Relaxed structures: Fm-3m Ag(100) on Pnma GeS(100)

10 cells of Ag(100) on 5 of GeS(100), with [011] along [011]; the film is strained by −1.4% and −3.4% in the plane and +3.2% along its normal. The learned potential PET-MAD placed the film on the substrate, for up to three pairs of terminations. DFT then relaxed up to 6 Å on each side of the interface, with the rest of the substrate held and the rest of the film rigid, and the same atoms of each slab alone.

The interface (Ag60Ge50S50), relaxed in r2SCAN+rVV10:
160
Lattice="3.6021 4.4093 0 -10.8062 8.8186 0 0 0 50.4" pbc="T T F"
Ge -0.901 2.646 6.768
Ge -8.105 7.055 6.768
Ge -4.503 7.055 6.768
Ge -0.901 7.055 6.768
Ge -8.105 11.464 6.768
S -2.699 4.247 7.079
S 0.903 4.247 7.079
S -9.903 8.656 7.079
S -6.301 8.656 7.079
S -2.699 8.656 7.079
S -0.897 2.056 9.11
S -4.499 6.465 9.11
S -0.897 6.465 9.11
S -8.101 10.875 9.11
S -4.499 10.875 9.11
Ge -2.698 4.867 9.411
Ge 0.904 4.867 9.411
Ge -9.902 9.276 9.411
Ge -6.3 9.276 9.411
Ge -2.698 9.276 9.411
Ge -4.503 3.83 12.133
Ge -0.9 3.83 12.133
Ge 2.702 3.83 12.133
Ge -8.105 8.239 12.133
Ge -4.503 8.239 12.133
S -2.702 2.235 12.428
S 0.901 2.235 12.428
S -6.304 6.644 12.428
S -2.702 6.644 12.428
S -6.304 11.054 12.428
S -4.503 4.44 14.498
S -0.9 4.44 14.498
S 2.702 4.44 14.498
S -8.105 8.849 14.498
S -4.503 8.849 14.498
Ge 0.9 1.626 14.793
Ge -6.304 6.035 14.793
Ge -2.702 6.035 14.793
Ge 0.9 6.035 14.793
Ge -6.304 10.444 14.793
Ge -0.9 2.784 17.392
Ge -8.105 7.193 17.392
Ge -4.503 7.193 17.392
Ge -0.901 7.193 17.392
Ge -8.105 11.602 17.392
S -2.702 4.379 17.688
S 0.901 4.379 17.688
S -9.906 8.788 17.688
S -6.304 8.788 17.688
S -2.702 8.788 17.688
S -0.9 2.174 19.757
S -4.503 6.584 19.757
S -0.9 6.584 19.757
S -8.105 10.993 19.757
S -4.503 10.993 19.757
Ge -2.702 4.988 20.053
Ge 0.9 4.988 20.053
Ge -9.906 9.398 20.053
Ge -6.304 9.398 20.053
Ge -2.702 9.398 20.053
Ge -4.503 3.83 22.652
Ge -0.9 3.83 22.652
Ge 2.702 3.83 22.652
Ge -8.105 8.239 22.652
Ge -4.503 8.239 22.652
S -2.702 2.235 22.947
S 0.901 2.235 22.947
S -6.304 6.644 22.947
S -2.702 6.644 22.947
S -6.304 11.054 22.947
S -4.503 4.44 25.017
S -0.9 4.44 25.017
S 2.702 4.44 25.017
S -8.105 8.849 25.017
S -4.503 8.849 25.017
Ge 0.9 1.626 25.312
Ge -6.304 6.035 25.312
Ge -2.702 6.035 25.312
Ge 0.9 6.035 25.312
Ge -6.304 10.444 25.312
Ge -0.929 2.641 27.947
Ge -8.069 7.137 27.938
Ge -4.456 7.144 27.945
Ge -0.909 7.075 27.942
Ge -8.104 11.493 27.942
S -2.711 4.226 28.238
S 0.875 4.225 28.237
S -9.905 8.686 28.234
S -6.264 8.73 28.236
S -2.652 8.718 28.238
S -0.94 2.013 30.377
S -0.926 6.422 30.358
S -4.451 6.552 30.351
S -8.104 10.896 30.369
S -4.461 10.961 30.358
Ge 0.859 4.823 30.628
Ge -2.746 4.859 30.649
Ge -9.905 9.281 30.625
Ge -6.262 9.348 30.623
Ge -2.661 9.372 30.631
Ag -3.32 3.513 33.131
Ag -3.899 7.192 33.142
Ag -1.164 1.728 33.183
Ag 0.631 3.934 33.162
Ag -5.695 4.984 33.233
Ag -1.529 5.713 33.202
Ag -7.826 6.791 33.166
Ag -9.899 8.667 33.199
Ag -6.028 9.002 33.222
Ag -8.101 10.876 33.178
Ag -1.363 3.683 35.25
Ag 0.441 5.896 35.248
Ag 0.76 1.876 35.258
Ag 2.557 4.074 35.26
Ag -3.607 5.346 35.271
Ag -5.836 7.022 35.26
Ag -1.802 7.544 35.288
Ag -7.958 8.841 35.273
Ag -4.04 9.223 35.271
Ag -6.152 11.051 35.263
Ag -1.225 1.641 37.378
Ag -3.396 3.389 37.386
Ag 0.576 3.848 37.378
Ag -5.603 5.101 37.385
Ag -1.596 5.589 37.384
Ag -7.772 6.856 37.385
Ag -3.802 7.304 37.39
Ag -9.904 8.66 37.384
Ag -5.972 9.061 37.384
Ag -8.101 10.864 37.385
Ag 0.724 1.821 39.507
Ag -1.438 3.585 39.507
Ag 2.525 4.026 39.507
Ag -3.599 5.349 39.507
Ag 0.363 5.79 39.507
Ag -5.76 7.113 39.507
Ag -1.798 7.553 39.507
Ag -7.921 8.876 39.507
Ag -3.959 9.317 39.507
Ag -6.12 11.081 39.507
Ag -1.26 1.6 41.618
Ag -3.421 3.364 41.618
Ag 0.541 3.804 41.618
Ag -5.583 5.127 41.618
Ag -1.62 5.568 41.618
Ag -7.744 6.891 41.618
Ag -3.782 7.332 41.618
Ag -9.905 8.655 41.618
Ag -5.943 9.096 41.618
Ag -8.104 10.859 41.618
Ag 0.721 1.822 43.697
Ag -1.44 3.585 43.697
Ag 2.522 4.026 43.697
Ag -3.602 5.349 43.697
Ag 0.361 5.79 43.697
Ag -5.763 7.113 43.697
Ag -1.8 7.554 43.697
Ag -7.924 8.877 43.697
Ag -3.962 9.317 43.697
Ag -6.123 11.081 43.697

The strained slab of Fm-3m Ag(100) alone (Ag60), relaxed in r2SCAN+rVV10:
60
Lattice="3.6021 4.4093 0 -10.8062 8.8186 0 0 0 24" pbc="T T F"
Ag -1.247 1.587 6.756
Ag -3.408 3.35 6.756
Ag 0.554 3.791 6.756
Ag -5.57 5.114 6.756
Ag -1.607 5.555 6.756
Ag -7.731 6.878 6.756
Ag -3.769 7.319 6.756
Ag -9.892 8.642 6.756
Ag -5.93 9.082 6.756
Ag -8.091 10.846 6.756
Ag 0.734 1.806 8.835
Ag -1.427 3.57 8.835
Ag 2.535 4.011 8.835
Ag -3.588 5.334 8.835
Ag 0.374 5.775 8.835
Ag -5.75 7.098 8.835
Ag -1.787 7.538 8.835
Ag -7.911 8.861 8.835
Ag -3.949 9.302 8.835
Ag -6.11 11.066 8.835
Ag -1.246 1.586 10.946
Ag -3.407 3.35 10.946
Ag 0.556 3.791 10.946
Ag -5.568 5.113 10.946
Ag -1.606 5.554 10.946
Ag -7.729 6.877 10.946
Ag -3.767 7.318 10.946
Ag -9.89 8.641 10.946
Ag -5.928 9.082 10.946
Ag -8.089 10.845 10.946
Ag 0.737 1.807 13.054
Ag -1.424 3.571 13.054
Ag 2.538 4.012 13.054
Ag -3.585 5.335 13.054
Ag 0.377 5.775 13.054
Ag -5.747 7.098 13.054
Ag -1.784 7.539 13.054
Ag -7.908 8.862 13.054
Ag -3.945 9.303 13.054
Ag -6.107 11.067 13.054
Ag -1.246 1.585 15.165
Ag -3.408 3.349 15.165
Ag 0.554 3.79 15.165
Ag -5.569 5.113 15.165
Ag -1.607 5.554 15.165
Ag -7.73 6.877 15.165
Ag -3.768 7.318 15.165
Ag -9.892 8.64 15.165
Ag -5.929 9.081 15.165
Ag -8.091 10.845 15.165
Ag 0.735 1.807 17.244
Ag -1.427 3.571 17.244
Ag 2.536 4.012 17.244
Ag -3.588 5.335 17.244
Ag 0.374 5.776 17.244
Ag -5.749 7.098 17.244
Ag -1.787 7.539 17.244
Ag -7.91 8.862 17.244
Ag -3.948 9.303 17.244
Ag -6.109 11.067 17.244
